Relaxed structures from a DFT study of these cases:
- tricarbonyl(cycloheptatriene)molybdenum adsorbed on a full inhibitor layer of 3-hexyne (bound by hexyne → C6H9* + ½ H2; 3.4 per nm²) on bare W(110)
- the reaction Mo(cht)(CO)3 → Mo(cht)(CO)2* + CO* (Mo(cht)(CO)3 = tricarbonyl(cycloheptatriene)molybdenum) at a full inhibitor layer of 3-hexyne (bound by hexyne → C6H9* + ½ H2; 3.4 per nm²) on bare W(110)
- the reaction Mo(cht)(CO)3 → C10H7MoO3* + H* (by C-H scission; Mo(cht)(CO)3 = tricarbonyl(cycloheptatriene)molybdenum) at a full inhibitor layer of 3-hexyne (bound by hexyne → C6H9* + ½ H2; 3.4 per nm²) on bare W(110)
- tricarbonyl(cycloheptatriene)molybdenum adsorbed on a full inhibitor layer of 3-hexyne (bound by hexyne → C6H9* + ½ H2; 3.4 per nm²), less one molecule per cell, on bare W(110)
- the reaction Mo(cht)(CO)3 → Mo(cht)(CO)2* + CO* (Mo(cht)(CO)3 = tricarbonyl(cycloheptatriene)molybdenum) at a full inhibitor layer of 3-hexyne (bound by hexyne → C6H9* + ½ H2; 3.4 per nm²), less one molecule per cell, on bare W(110)
- the reaction Mo(cht)(CO)3 → Mo(cht)(CO)3* (between the inhibitors; Mo(cht)(CO)3 = tricarbonyl(cycloheptatriene)molybdenum) at a full inhibitor layer of 3-hexyne (bound by hexyne → C6H9* + ½ H2; 3.4 per nm²), less one molecule per cell, on bare W(110)
- the reaction Mo(cht)(CO)3 → C10H7MoO3* + H* (by C-H scission; Mo(cht)(CO)3 = tricarbonyl(cycloheptatriene)molybdenum) at a full inhibitor layer of 3-hexyne (bound by hexyne → C6H9* + ½ H2; 3.4 per nm²), less one molecule per cell, on bare W(110)

They can include metastable forms and reference structures, such as a clean host or a free molecule. Learned potentials proposed many of the starting structures, and made any amorphous part.

A slab (C30H45W84), relaxed in r2SCAN+rVV10 with the first 42 atoms held:
159
Lattice="12.9382 0 0 -5.9863 11.47 0 0 0 25" pbc="T T F"
W 3.862 0.273 6
W 11.586 0.819 6
W 6.373 1.365 6
W 1.159 1.912 6
W 8.883 2.458 6
W 3.669 3.004 6
W -1.545 3.55 6
W 6.179 4.096 6
W 0.965 4.643 6
W 8.69 5.189 6
W 3.476 5.735 6
W -1.738 6.281 6
W 5.986 6.827 6
W 0.772 7.374 6
W 8.497 7.92 6
W 3.283 8.466 6
W -1.931 9.012 6
W 5.793 9.558 6
W 0.579 10.104 6
W -4.635 10.651 6
W 3.09 11.197 6
W 0 0 8.235
W 7.724 0.546 8.235
W 2.51 1.092 8.235
W 10.235 1.639 8.235
W 5.021 2.185 8.235
W -0.193 2.731 8.235
W 7.531 3.277 8.235
W 2.317 3.823 8.235
W 10.042 4.37 8.235
W 4.828 4.916 8.235
W -0.386 5.462 8.235
W 7.338 6.008 8.235
W 2.124 6.554 8.235
W -3.09 7.101 8.235
W 4.635 7.647 8.235
W -0.579 8.193 8.235
W 7.145 8.739 8.235
W 1.931 9.285 8.235
W -3.283 9.832 8.235
W 4.441 10.378 8.235
W -0.772 10.924 8.235
W -1.733 6.296 10.447
W 8.517 7.918 10.441
W -4.638 10.647 10.441
W 3.849 0.293 10.479
W 11.563 0.8 10.495
W 6.361 1.362 10.472
W 1.153 1.918 10.49
W 8.882 2.434 10.456
W 3.669 3.023 10.461
W -1.541 3.555 10.471
W 6.17 4.083 10.484
W 0.974 4.653 10.49
W 8.688 5.171 10.458
W 3.475 5.736 10.466
W 5.989 6.822 10.482
W 0.779 7.376 10.469
W 3.303 8.471 10.515
W -1.925 9.029 10.484
W 5.81 9.561 10.464
W 0.576 10.101 10.479
W 3.069 11.183 10.483
W 2.521 1.097 12.629
W 10.04 4.37 12.59
W 7.356 6.005 12.638
W -3.1 7.058 12.621
W 7.12 8.736 12.616
W -3.308 9.836 12.641
W 0.072 0.037 12.714
W 7.732 0.529 12.664
W 10.204 1.681 12.653
W 4.984 2.18 12.742
W -0.213 2.744 12.681
W 7.551 3.276 12.652
W 2.325 3.823 12.691
W 4.839 4.941 12.675
W -0.415 5.453 12.658
W 2.157 6.579 12.736
W 4.654 7.658 12.698
W -0.579 8.179 12.66
W 1.879 9.275 12.759
W 4.468 10.389 12.769
W -0.765 10.966 12.754
C -1.629 9.531 14.09
C 6.18 10.172 14.146
C 9.401 0.427 14.246
C 5.871 3.525 14.162
C 0.528 4.045 14.222
C 6.647 4.715 14.224
C 1.271 5.255 14.168
C -2.367 8.325 14.17
C 2.833 10.595 14.199
C 5.576 8.882 14.273
C -0.911 10.446 14.938
C 5.211 2.526 14.969
C 1.819 6.328 14.968
C 6.855 11.163 14.954
H 2.966 8.711 15.13
C 2.332 9.587 15.077
H -0.803 2.71 15.21
H 0.028 10.007 15.22
H 3.373 3.579 15.318
H -3.315 6.773 15.308
H 1.081 7.062 15.285
H -4.246 10.11 15.328
H 12.185 0.428 15.413
H 5.873 1.782 15.398
H 7.496 6.297 15.393
H 10.56 1.76 15.469
H 8.195 2.571 15.505
C -0.103 3.508 15.499
C 7.279 5.23 15.518
C -2.728 7.682 15.501
C 9.728 1.06 15.593
H 8.262 4.752 15.592
H 3.754 5.604 15.594
H 5.212 7.247 15.626
H 3.51 0.216 15.696
C 5.658 8.242 15.659
C 4.055 2.912 15.849
H -0.894 6.595 15.8
H 6.731 8.079 15.813
H -0.739 4.305 15.905
C -4.969 10.728 15.867
C 2.884 6.112 16.009
H 1.423 2.145 16.129
H -3.392 8.358 16.052
C -1.628 11.12 16.069
C 8.57 1.83 16.214
H 3.483 2.041 16.151
H 1.552 0.114 16.275
H 10.079 0.277 16.274
C -1.515 7.313 16.34
H 3.209 7.07 16.416
C 1.724 9.903 16.426
H 1.1 10.791 16.432
H 7.742 1.176 16.481
H 5.009 0.336 16.615
C 0.831 2.952 16.556
H -0.905 8.192 16.554
H 7.601 10.145 16.723
H 4.369 3.424 16.767
C 6.524 5.009 16.821
H 5.516 5.422 16.791
H 1.137 9.066 16.813
H 5.41 10.068 16.813
H -2.007 10.386 16.795
H 1.516 3.707 16.939
H 2.522 5.519 16.858
H 4.045 8.963 16.928
C 5.126 9.017 16.857
H 6.447 3.945 17.044
H 8.899 2.351 17.117
H 2.523 10.09 17.155
H -1.819 6.863 17.288
H 0.255 2.549 17.393
H 7.062 5.489 17.642
H 5.537 8.595 17.778

A slab (C30H45W84), relaxed in r2SCAN+rVV10 with the first 42 atoms held:
159
Lattice="12.9382 0 0 -5.9863 11.47 0 0 0 25" pbc="T T F"
W 3.862 0.273 6
W 11.586 0.819 6
W 6.373 1.365 6
W 1.159 1.912 6
W 8.883 2.458 6
W 3.669 3.004 6
W -1.545 3.55 6
W 6.179 4.096 6
W 0.965 4.643 6
W 8.69 5.189 6
W 3.476 5.735 6
W -1.738 6.281 6
W 5.986 6.827 6
W 0.772 7.374 6
W 8.497 7.92 6
W 3.283 8.466 6
W -1.931 9.012 6
W 5.793 9.558 6
W 0.579 10.104 6
W -4.635 10.651 6
W 3.09 11.197 6
W 0 0 8.235
W 7.724 0.546 8.235
W 2.51 1.092 8.235
W 10.235 1.639 8.235
W 5.021 2.185 8.235
W -0.193 2.731 8.235
W 7.531 3.277 8.235
W 2.317 3.823 8.235
W 10.042 4.37 8.235
W 4.828 4.916 8.235
W -0.386 5.462 8.235
W 7.338 6.008 8.235
W 2.124 6.554 8.235
W -3.09 7.101 8.235
W 4.635 7.647 8.235
W -0.579 8.193 8.235
W 7.145 8.739 8.235
W 1.931 9.285 8.235
W -3.283 9.832 8.235
W 4.441 10.378 8.235
W -0.772 10.924 8.235
W 8.518 7.916 10.444
W -4.638 10.645 10.434
W 3.85 0.292 10.476
W 11.563 0.8 10.497
W 6.364 1.361 10.471
W 1.156 1.916 10.484
W 8.882 2.434 10.461
W 3.672 3.027 10.454
W -1.54 3.554 10.474
W 6.173 4.083 10.482
W 0.973 4.654 10.492
W 8.689 5.172 10.462
W 3.474 5.739 10.464
W -1.734 6.293 10.453
W 5.991 6.823 10.481
W 0.777 7.374 10.474
W 3.303 8.473 10.514
W -1.924 9.026 10.484
W 5.811 9.562 10.464
W 0.578 10.099 10.479
W 3.071 11.185 10.485
W 2.52 1.098 12.616
W 10.037 4.367 12.596
W 7.36 6.003 12.644
W -3.097 7.064 12.63
W 7.126 8.735 12.621
W -3.306 9.84 12.634
W 0.061 0.037 12.705
W 7.736 0.527 12.665
W 10.203 1.68 12.662
W 4.981 2.184 12.732
W -0.202 2.736 12.679
W 7.544 3.278 12.656
W 2.332 3.826 12.677
W 4.842 4.942 12.667
W -0.419 5.446 12.671
W 2.162 6.579 12.741
W 4.658 7.655 12.685
W -0.583 8.179 12.667
W -0.763 10.97 12.743
W 1.882 9.274 12.764
W 4.463 10.386 12.768
C -1.619 9.547 14.095
C 5.842 3.535 14.162
C 0.597 3.994 14.221
C 6.637 4.712 14.227
C 1.224 5.269 14.16
C -2.38 8.355 14.175
C 6.228 10.152 14.153
C 2.841 10.582 14.227
C 9.392 0.422 14.252
C 5.55 8.905 14.255
C -0.908 10.478 14.935
C 6.817 11.213 14.939
C 5.153 2.541 14.956
C 1.777 6.319 14.981
H 2.947 8.672 15.113
C 2.328 9.56 15.084
H 1.052 7.088 15.233
H 0.04 10.062 15.217
H 10.496 1.909 15.344
H -0.187 2.344 15.343
H 3.386 3.707 15.263
H -3.235 6.754 15.316
H -4.187 10.357 15.321
H 12.075 0.408 15.391
H 5.801 1.802 15.416
H 7.535 6.274 15.393
H 8.058 2.496 15.485
C 0.242 3.334 15.546
C 7.259 5.22 15.529
H 4.616 7.475 15.541
C -2.777 7.736 15.507
C 9.734 1.141 15.552
H 8.218 4.7 15.637
C 5.39 8.243 15.613
H 3.543 0.302 15.662
C 3.96 2.941 15.788
H -1.606 4.42 15.83
H 3.669 5.628 15.783
H 6.317 7.693 15.793
C -4.93 10.981 15.823
H 3.288 2.104 15.968
H -0.816 6.986 15.966
H -3.564 8.35 15.96
H 1.533 0.463 16.07
H 1.174 3.139 16.09
C 2.722 6.043 16.123
C -1.626 11.176 16.05
C 8.546 1.834 16.205
H 10.193 0.436 16.253
C -0.714 4.145 16.405
C 1.703 9.805 16.441
C -1.606 7.555 16.459
H 1.143 10.734 16.513
H 5.024 0.365 16.612
H 7.802 1.118 16.555
H 4.392 9.921 16.554
H -0.241 5.065 16.749
H 5.469 5.519 16.734
H 2.927 6.964 16.674
H 1.039 8.987 16.733
H 4.241 3.35 16.767
C 6.451 5.05 16.806
H 2.295 5.33 16.842
H -1.191 8.515 16.761
C 5.121 9.156 16.804
H -5.189 10.496 16.774
H -2.053 10.461 16.767
H 6.307 3.993 17.029
H 8.874 2.433 17.059
H 6.029 9.656 17.133
H 2.491 9.851 17.201
H -1.029 3.573 17.281
H -1.91 7.009 17.355
H 6.982 5.506 17.645
H 4.734 8.576 17.645

A slab (C40H53MoO3W84), relaxed in r2SCAN+rVV10 with the first 42 atoms held:
181
Lattice="12.9382 0 0 -5.9863 11.47 0 0 0 30" pbc="T T F"
W 3.862 0.273 6
W 11.586 0.819 6
W 6.373 1.365 6
W 1.159 1.912 6
W 8.883 2.458 6
W 3.669 3.004 6
W -1.545 3.55 6
W 6.179 4.096 6
W 0.965 4.643 6
W 8.69 5.189 6
W 3.476 5.735 6
W -1.738 6.281 6
W 5.986 6.827 6
W 0.772 7.374 6
W 8.497 7.92 6
W 3.283 8.466 6
W -1.931 9.012 6
W 5.793 9.558 6
W 0.579 10.104 6
W -4.635 10.651 6
W 3.09 11.197 6
W 0 0 8.235
W 7.724 0.546 8.235
W 2.51 1.092 8.235
W 10.235 1.639 8.235
W 5.021 2.185 8.235
W -0.193 2.731 8.235
W 7.531 3.277 8.235
W 2.317 3.823 8.235
W 10.042 4.37 8.235
W 4.828 4.916 8.235
W -0.386 5.462 8.235
W 7.338 6.008 8.235
W 2.124 6.554 8.235
W -3.09 7.101 8.235
W 4.635 7.647 8.235
W -0.579 8.193 8.235
W 7.145 8.739 8.235
W 1.931 9.285 8.235
W -3.283 9.832 8.235
W 4.441 10.378 8.235
W -0.772 10.924 8.235
W 8.518 7.916 10.443
W -4.638 10.645 10.434
W 3.85 0.292 10.476
W 11.562 0.801 10.497
W 6.364 1.361 10.47
W 1.155 1.916 10.485
W 8.882 2.435 10.46
W 3.672 3.027 10.453
W -1.54 3.554 10.475
W 6.173 4.084 10.482
W 0.973 4.654 10.492
W 8.689 5.172 10.462
W 3.473 5.739 10.464
W -1.734 6.293 10.453
W 5.991 6.823 10.481
W 0.777 7.374 10.474
W 3.302 8.472 10.514
W -1.924 9.026 10.485
W 5.81 9.562 10.463
W 0.578 10.099 10.48
W 3.071 11.186 10.484
W 2.519 1.097 12.616
W 10.037 4.369 12.596
W 7.36 6.003 12.644
W -3.099 7.065 12.63
W 7.126 8.736 12.62
W -3.308 9.841 12.635
W 0.06 0.037 12.705
W 7.734 0.529 12.664
W 10.203 1.681 12.662
W 4.982 2.183 12.73
W -0.202 2.736 12.68
W 7.544 3.279 12.655
W 2.332 3.826 12.677
W 4.842 4.942 12.665
W -0.42 5.446 12.673
W 2.16 6.579 12.742
W 4.656 7.654 12.682
W -0.584 8.18 12.668
W -0.765 10.971 12.745
W 1.879 9.276 12.765
W 4.46 10.387 12.765
C -1.624 9.548 14.094
C 5.841 3.536 14.159
C 0.598 3.994 14.224
C 6.636 4.715 14.228
C 1.224 5.269 14.162
C -2.38 8.353 14.178
C 5.547 8.903 14.244
C 6.223 10.152 14.151
C 2.843 10.584 14.227
C 9.387 0.426 14.25
C 5.149 2.543 14.95
C -0.914 10.477 14.937
C 6.795 11.221 14.937
C 1.777 6.319 14.985
H 2.924 8.675 15.119
C 2.319 9.572 15.088
H 3.39 3.72 15.239
H 1.051 7.087 15.239
H 0.031 10.057 15.224
H 10.487 1.932 15.317
H -0.18 2.338 15.343
H -3.259 6.778 15.342
H 12.044 0.414 15.377
H 5.793 1.805 15.418
H 7.52 6.274 15.411
H -4.23 10.345 15.383
C 9.732 1.159 15.541
H 8.052 2.511 15.485
C 0.246 3.33 15.548
C 7.257 5.215 15.534
H 4.601 7.463 15.51
C -2.776 7.749 15.518
H 8.221 4.704 15.632
C 5.366 8.239 15.598
H 3.525 0.291 15.67
C 3.946 2.942 15.765
H -1.605 4.411 15.841
H 3.67 5.628 15.788
H 6.293 7.695 15.8
C -4.968 11.007 15.843
H 3.262 2.11 15.921
H 1.512 0.491 16.048
H -0.831 6.96 15.976
H -3.546 8.388 15.967
H 1.179 3.137 16.091
C 2.721 6.04 16.127
C -1.635 11.172 16.052
C 8.548 1.851 16.201
H 10.204 0.473 16.251
C -0.714 4.131 16.414
C 1.707 9.843 16.445
C -1.604 7.553 16.466
H 4.423 9.99 16.458
H 1.132 10.764 16.498
H 5.009 0.368 16.614
H 7.811 1.134 16.56
H 2.924 6.961 16.68
H 4.209 3.33 16.758
H -0.242 5.048 16.769
C 6.458 5.019 16.813
H 2.294 5.326 16.844
H 5.485 5.508 16.77
H -1.162 8.508 16.752
H 1.064 9.02 16.768
C 5.065 9.17 16.764
H -2.052 10.45 16.771
H -5.258 10.579 16.814
H 6.297 3.958 17.006
H 8.886 2.448 17.053
H 5.976 9.601 17.173
H 2.506 9.931 17.191
H -1.029 3.549 17.283
H -1.917 7.025 17.37
H 4.558 8.637 17.573
H 7.012 5.435 17.659
H 8.009 8.354 17.75
C 2.713 1.082 18.582
H 6.07 7.49 18.833
C 8.005 8.37 18.834
H -2.958 9.092 18.82
O 10.994 0.112 18.895
O 2.011 0.349 19.097
C 6 11.182 19.341
C -3.787 8.799 19.461
C 6.853 7.72 19.554
H 7.164 6.767 20.005
Mo -5.33 10.463 20.216
C 6.301 8.663 20.603
H 5.222 8.76 20.646
C -3.572 9.038 20.861
H -2.563 9.313 21.145
C 0.309 0.436 21.461
C 6.991 8.968 21.789
C -4.53 9.08 21.893
O 0.113 1.313 22.195
H 6.428 9.283 22.661
H -4.15 9.385 22.861

A slab (C40H53MoO3W84), relaxed in r2SCAN+rVV10 with the first 42 atoms held:
181
Lattice="12.9382 0 0 -5.9863 11.47 0 0 0 30" pbc="T T F"
W 3.862 0.273 6
W 11.586 0.819 6
W 6.373 1.365 6
W 1.159 1.912 6
W 8.883 2.458 6
W 3.669 3.004 6
W -1.545 3.55 6
W 6.179 4.096 6
W 0.965 4.643 6
W 8.69 5.189 6
W 3.476 5.735 6
W -1.738 6.281 6
W 5.986 6.827 6
W 0.772 7.374 6
W 8.497 7.92 6
W 3.283 8.466 6
W -1.931 9.012 6
W 5.793 9.558 6
W 0.579 10.104 6
W -4.635 10.651 6
W 3.09 11.197 6
W 0 0 8.235
W 7.724 0.546 8.235
W 2.51 1.092 8.235
W 10.235 1.639 8.235
W 5.021 2.185 8.235
W -0.193 2.731 8.235
W 7.531 3.277 8.235
W 2.317 3.823 8.235
W 10.042 4.37 8.235
W 4.828 4.916 8.235
W -0.386 5.462 8.235
W 7.338 6.008 8.235
W 2.124 6.554 8.235
W -3.09 7.101 8.235
W 4.635 7.647 8.235
W -0.579 8.193 8.235
W 7.145 8.739 8.235
W 1.931 9.285 8.235
W -3.283 9.832 8.235
W 4.441 10.378 8.235
W -0.772 10.924 8.235
W 8.518 7.915 10.442
W -4.638 10.646 10.434
W 3.85 0.292 10.476
W 11.563 0.801 10.495
W 6.364 1.361 10.47
W 1.156 1.917 10.485
W 8.882 2.434 10.46
W 3.673 3.026 10.452
W -1.539 3.554 10.475
W 6.173 4.084 10.482
W 0.973 4.654 10.492
W 8.689 5.171 10.462
W 3.474 5.739 10.464
W -1.733 6.292 10.455
W 5.991 6.822 10.481
W 0.775 7.375 10.473
W 3.302 8.472 10.515
W -1.924 9.025 10.485
W 5.809 9.561 10.463
W 0.576 10.1 10.481
W 3.069 11.184 10.484
W 2.52 1.097 12.618
W 10.041 4.367 12.599
W 7.359 6.002 12.644
W -3.1 7.06 12.629
W 7.122 8.735 12.616
W -3.311 9.839 12.634
W 0.063 0.037 12.703
W 7.732 0.531 12.665
W 10.205 1.681 12.658
W 4.983 2.182 12.728
W -0.202 2.738 12.682
W 7.546 3.279 12.657
W 2.334 3.825 12.674
W 4.843 4.944 12.667
W -0.415 5.445 12.679
W 2.157 6.583 12.737
W 4.654 7.657 12.695
W -0.585 8.178 12.668
W -0.767 10.969 12.748
W 1.875 9.278 12.765
W 4.459 10.384 12.765
C -1.636 9.544 14.089
C 6.193 10.159 14.135
C 9.402 0.43 14.25
C 5.841 3.533 14.159
C 0.611 3.995 14.225
C 6.636 4.711 14.231
C 1.255 5.262 14.163
C -2.385 8.345 14.177
C 2.839 10.596 14.21
C 5.563 8.883 14.264
C 5.155 2.535 14.949
C -0.927 10.469 14.936
C 6.802 11.201 14.93
C 1.821 6.319 14.972
H 2.935 8.705 15.14
C 2.32 9.596 15.087
H 0.01 10.036 15.234
H -0.163 2.337 15.342
H 3.388 3.699 15.255
H -3.257 6.771 15.349
H 1.093 7.07 15.268
H 12.073 0.42 15.366
H 5.806 1.798 15.41
H 10.556 1.825 15.412
H 7.459 6.279 15.446
H -4.26 10.255 15.389
H 8.169 2.572 15.491
C 0.272 3.324 15.549
C 7.252 5.207 15.542
C -2.763 7.738 15.521
C 9.743 1.102 15.576
H 8.24 4.738 15.612
H 3.759 5.635 15.646
H 5.152 7.257 15.62
H 3.49 0.259 15.654
C 5.62 8.243 15.651
C 3.953 2.921 15.772
H 6.69 8.055 15.808
H 3.276 2.084 15.927
H -1.571 4.408 15.878
H -0.816 6.929 15.931
C -4.996 10.91 15.861
C 2.844 6.068 16.049
H -3.518 8.379 15.992
C -1.658 11.163 16.045
H 1.5 0.369 16.131
H 1.211 3.121 16.078
C 8.581 1.857 16.207
H 10.128 0.349 16.273
C -0.669 4.127 16.433
C -1.572 7.529 16.441
C 1.71 9.926 16.431
H 1.094 10.822 16.425
H 7.777 1.188 16.508
H 3.102 7.005 16.547
H 4.971 0.377 16.601
H -1.113 8.479 16.718
H 4.22 3.306 16.765
C 6.489 4.938 16.831
H -0.188 5.041 16.781
H 2.468 5.384 16.823
H 5.496 5.39 16.828
C 5.102 9.039 16.837
H 1.109 9.099 16.819
H 5.423 10.079 16.796
H -5.332 10.437 16.797
H -2.062 10.439 16.77
H 4.02 9.026 16.898
H 6.371 3.866 16.992
H 8.918 2.404 17.091
H 2.505 10.113 17.163
H -0.969 3.544 17.308
H -1.868 7.003 17.352
H 7.047 5.347 17.676
H 7.923 8.25 17.811
H 5.486 8.617 17.768
C 2.26 1.154 18.506
H -2.985 9.215 18.524
C 8.118 8.252 18.878
O 1.751 0.328 19.103
H 6.334 7.134 19.202
C -3.637 8.814 19.297
O 4.82 10.94 19.464
C 7.209 7.448 19.771
C 5.917 10.716 19.757
H 7.71 6.533 20.116
Mo -5.205 10.255 20.367
C -3.195 9.069 20.64
H -2.192 9.469 20.739
C 6.756 8.3 20.939
H 5.702 8.253 21.189
C 0.443 0.161 21.691
C -3.941 8.982 21.831
C 7.611 8.687 21.984
O 0.257 1.006 22.464
H -3.429 9.326 22.723
H 7.185 8.914 22.954

A slab (C34H44MoO3W84), relaxed in r2SCAN+rVV10 with the first 42 atoms held:
166
Lattice="12.9382 0 0 -5.9863 11.47 0 0 0 27.5" pbc="T T F"
W 3.862 0.273 6
W 11.586 0.819 6
W 6.373 1.365 6
W 1.159 1.912 6
W 8.883 2.458 6
W 3.669 3.004 6
W -1.545 3.55 6
W 6.179 4.096 6
W 0.965 4.643 6
W 8.69 5.189 6
W 3.476 5.735 6
W -1.738 6.281 6
W 5.986 6.827 6
W 0.772 7.374 6
W 8.497 7.92 6
W 3.283 8.466 6
W -1.931 9.012 6
W 5.793 9.558 6
W 0.579 10.104 6
W -4.635 10.651 6
W 3.09 11.197 6
W 0 0 8.235
W 7.724 0.546 8.235
W 2.51 1.092 8.235
W 10.235 1.639 8.235
W 5.021 2.185 8.235
W -0.193 2.731 8.235
W 7.531 3.277 8.235
W 2.317 3.823 8.235
W 10.042 4.37 8.235
W 4.828 4.916 8.235
W -0.386 5.462 8.235
W 7.338 6.008 8.235
W 2.124 6.554 8.235
W -3.09 7.101 8.235
W 4.635 7.647 8.235
W -0.579 8.193 8.235
W 7.145 8.739 8.235
W 1.931 9.285 8.235
W -3.283 9.832 8.235
W 4.441 10.378 8.235
W -0.772 10.924 8.235
W 6.37 1.379 10.44
W -1.747 6.282 10.449
W 3.865 0.288 10.472
W 11.566 0.798 10.491
W 1.16 1.911 10.488
W 8.888 2.439 10.458
W 3.669 3.026 10.453
W -1.539 3.554 10.475
W 6.175 4.091 10.487
W 0.974 4.655 10.49
W 8.691 5.183 10.485
W 3.472 5.739 10.467
W 5.991 6.824 10.496
W 0.762 7.379 10.486
W 8.509 7.9 10.453
W 3.304 8.469 10.506
W -1.938 9.004 10.475
W 5.808 9.56 10.475
W 0.568 10.12 10.456
W -4.63 10.633 10.46
W 3.077 11.186 10.475
W 7.716 0.529 12.618
W 2.517 1.084 12.634
W 10.03 4.372 12.608
W -0.577 8.204 12.608
W 7.136 8.737 12.636
W -3.288 9.853 12.586
W -0.772 10.902 12.618
W 0.051 0.039 12.725
W 10.21 1.672 12.663
W 5.002 2.145 12.686
W -0.207 2.739 12.671
W 7.542 3.276 12.661
W 2.322 3.812 12.679
W 4.837 4.926 12.679
W -0.418 5.468 12.657
W 7.355 5.986 12.682
W -3.091 7.073 12.688
W 4.659 7.66 12.702
W 1.874 9.268 12.737
W 2.17 6.576 12.755
W 4.446 10.378 12.778
C 1.212 5.269 14.148
C 9.385 0.399 14.231
C 5.788 3.479 14.157
C 0.569 4.002 14.217
C 6.229 10.15 14.161
C 2.665 10.649 14.173
C 6.604 4.652 14.251
C 5.528 8.914 14.279
C 5.173 2.389 14.911
C 1.992 9.623 14.941
C 6.892 11.171 14.946
C 1.798 6.284 14.989
O -2.89 7.283 14.98
H 3.239 3.275 15.271
H 1.092 7.045 15.315
H -4.201 10.098 15.275
H 0.222 10.791 15.34
H 12.206 0.395 15.446
H 5.881 1.7 15.368
H 10.444 1.869 15.39
H -0.231 2.411 15.424
H 2.63 8.859 15.377
H 7.409 6.178 15.546
C 9.72 1.058 15.561
H 7.992 2.341 15.62
C 0.17 3.422 15.568
C 7.167 5.109 15.601
H 3.643 5.385 15.632
H 4.816 7.376 15.599
C 3.925 2.566 15.742
H -1.759 4.395 15.693
H 8.136 4.606 15.712
C 5.436 8.274 15.659
H 3.406 1.61 15.836
H 0.081 9.096 15.799
C 0.773 9.943 15.767
C -4.843 10.826 15.786
H 6.45 7.918 15.879
H 1.75 0.241 15.993
C 2.786 5.907 16.059
C -2.708 7.524 16.11
H 10.224 0.322 16.198
H 1.075 3.298 16.175
C 8.505 1.631 16.274
C -0.851 4.284 16.299
H 7.795 0.848 16.542
H -0.454 5.284 16.486
H 3.14 6.793 16.591
H 3.976 9.563 16.646
H 5.313 5.286 16.727
H 4.132 2.929 16.759
C 6.289 4.809 16.809
H 2.336 5.248 16.816
C 4.975 9.16 16.813
H 1.024 10.198 16.807
H -5.123 10.385 16.755
H 6.132 3.735 16.902
H 5.655 10 16.956
O -1.896 10.924 17.098
H 8.802 2.156 17.187
H -1.124 3.831 17.256
C -2.122 9.838 17.408
H 6.753 5.154 17.735
H 4.947 8.578 17.739
H 8.918 5.412 17.776
H 7.414 7.248 17.895
C -0.547 7.603 17.993
Mo -2.495 7.984 17.997
O 0.574 7.354 18.086
C 9.123 6.134 18.559
C 8.271 7.289 18.559
H 7.775 9.304 18.956
H -2.067 5.082 19.059
C 8.488 8.522 19.193
C -2.678 5.939 19.317
C -3.326 8.914 19.991
H -3.224 9.985 20.14
C -2.301 8.11 20.449
C -2.403 6.616 20.637
H -1.455 8.614 20.902
H -1.455 6.248 21.028
H -3.175 6.364 21.376
